Relaxed surfaces of Fe3Co4Al (P4/mmm)

Miller indices refer to the conventional cell with roughly a = 4.0 Å, c = 5.7 Å. A slab's termination, or an adsorbate's site, needn't be the most stable one. Unless it was free, the lattice is the bulk crystal's, which may come from another functional.

A (100) slab with SH added as an adsorbate (Al6Co24Fe18HS, net moment 85.9 μB), relaxed in RPBE with the first 24 atoms held:
50
Lattice="4.0701 5.7603 0 -4.0701 5.7603 0 0 0 24.3152" pbc="T T F"
Al -2.035 2.88 5.732
Al 2.035 2.88 5.732
Fe -2.035 5.76 5.839
Fe 2.035 5.76 5.839
Co 0 1.426 5.939
Co 0 4.335 5.939
Co 0 7.186 5.939
Co 0 10.095 5.939
Fe 0 0 7.841
Fe 0 5.76 7.841
Fe 0 2.88 7.854
Co -2.035 4.349 7.855
Co 2.035 4.349 7.855
Co -2.035 7.171 7.855
Co 2.035 7.171 7.855
Fe 0 8.64 7.854
Co 0 1.412 9.89
Al -2.035 2.88 9.89
Al 2.035 2.88 9.89
Co 0 4.348 9.89
Fe -2.035 5.76 9.89
Fe 2.035 5.76 9.89
Co 0 7.172 9.89
Co 0 10.109 9.89
Fe -0.003 2.88 11.922
Co 2.033 4.348 11.913
Co -2.037 4.352 11.914
Fe -0.002 5.76 11.922
Fe 4.068 5.76 11.922
Co -2.037 7.173 11.913
Co 2.033 7.169 11.914
Fe -0.001 8.64 11.922
Al 2.032 2.88 13.925
Al 2.031 8.64 13.931
Co -0.02 1.413 13.968
Co -0.02 4.347 13.968
Fe 2.031 5.735 13.952
Fe -2.039 5.786 13.952
Co 0.011 7.173 13.966
Co 0.011 10.108 13.966
Co 2.03 4.32 15.885
Co -2.041 4.413 15.913
Co 2.03 7.108 15.913
Co -2.04 7.2 15.885
Fe 0.024 2.88 16.032
Fe -0.005 5.76 15.996
Fe 4.065 5.761 15.996
Fe -0.03 8.64 16.03
S 2.022 8.64 17.49
H 1.968 8.64 18.867

A (100) slab with SH added as an adsorbate (Al6Co24Fe18HS, net moment 86.4 μB), relaxed in RPBE with the first 24 atoms held:
50
Lattice="4.0701 5.7603 0 -4.0701 5.7603 0 0 0 24.3152" pbc="T T F"
Al -2.035 2.88 5.732
Al 2.035 2.88 5.732
Fe -2.035 5.76 5.839
Fe 2.035 5.76 5.839
Co 0 1.426 5.939
Co 0 4.335 5.939
Co 0 7.186 5.939
Co 0 10.095 5.939
Fe 0 0 7.841
Fe 0 5.76 7.841
Fe 0 2.88 7.854
Co -2.035 4.349 7.855
Co 2.035 4.349 7.855
Co -2.035 7.171 7.855
Co 2.035 7.171 7.855
Fe 0 8.64 7.854
Co 0 1.412 9.89
Al -2.035 2.88 9.89
Al 2.035 2.88 9.89
Co 0 4.348 9.89
Fe -2.035 5.76 9.89
Fe 2.035 5.76 9.89
Co 0 7.172 9.89
Co 0 10.109 9.89
Fe 0.001 2.88 11.921
Co -2.034 4.353 11.915
Co 2.036 4.353 11.912
Fe 0.005 5.76 11.925
Fe 4.067 5.76 11.925
Co -2.034 7.167 11.915
Co 2.036 7.168 11.912
Fe 0.001 8.64 11.921
Al 2.037 2.896 13.909
Al 2.037 8.624 13.909
Co 0.015 1.396 13.969
Co -0.011 4.364 13.969
Fe -2.033 5.76 13.961
Fe 2.036 5.76 13.985
Co -0.011 7.157 13.969
Co 0.015 10.124 13.969
Fe 0.001 2.88 15.931
Co -2.034 4.252 15.925
Co 2.036 4.356 15.895
Co 2.036 7.164 15.895
Co -2.034 7.269 15.925
Fe 0.001 8.64 15.931
Fe 0.017 5.76 16.098
Fe 4.055 5.76 16.091
S -2.035 5.76 17.549
H -2.049 5.76 18.93

A (100) slab with SH added as an adsorbate (Al6Co24Fe18HS, net moment 85.7 μB), relaxed in RPBE with the first 24 atoms held:
50
Lattice="4.0701 5.7603 0 -4.0701 5.7603 0 0 0 24.3152" pbc="T T F"
Fe 0 0 5.796
Fe 0 5.76 5.796
Fe 0 2.88 5.859
Co -2.035 4.342 5.9
Co 2.035 4.342 5.9
Co -2.035 7.178 5.9
Co 2.035 7.178 5.9
Fe 0 8.64 5.859
Fe -2.035 5.76 7.828
Fe 2.035 5.76 7.828
Co 0 1.405 7.856
Al -2.035 2.88 7.879
Al 2.035 2.88 7.879
Co 0 4.355 7.856
Co 0 7.166 7.856
Co 0 10.115 7.856
Fe 0 0 9.89
Fe 0 2.88 9.89
Co -2.035 4.348 9.89
Co 2.035 4.348 9.89
Fe 0 5.76 9.89
Co -2.035 7.172 9.89
Co 2.035 7.172 9.89
Fe 0 8.64 9.89
Co -0.007 1.409 11.911
Al 2.028 2.881 11.924
Co -0.007 4.348 11.91
Fe -2.041 5.76 11.927
Fe 2.025 5.76 11.929
Co -0.007 7.173 11.91
Al 2.028 8.639 11.924
Co -0.007 10.111 11.911
Fe -0.013 2.893 13.942
Fe 4.061 5.76 13.949
Fe -0.013 8.628 13.942
Co -2.063 4.358 13.961
Co 2.04 4.36 13.964
Fe -0.017 5.76 13.96
Co -2.063 7.163 13.961
Co 2.04 7.161 13.964
Co -0.004 1.492 15.88
Co -0.006 4.373 15.853
Co -0.006 7.147 15.853
Co -0.004 10.029 15.88
Al 2.028 2.879 16.03
Fe 2.013 5.76 16.05
Al 2.028 8.641 16.03
Fe -2.041 5.76 16.056
S -4.036 5.76 17.524
H -3.745 5.76 18.872
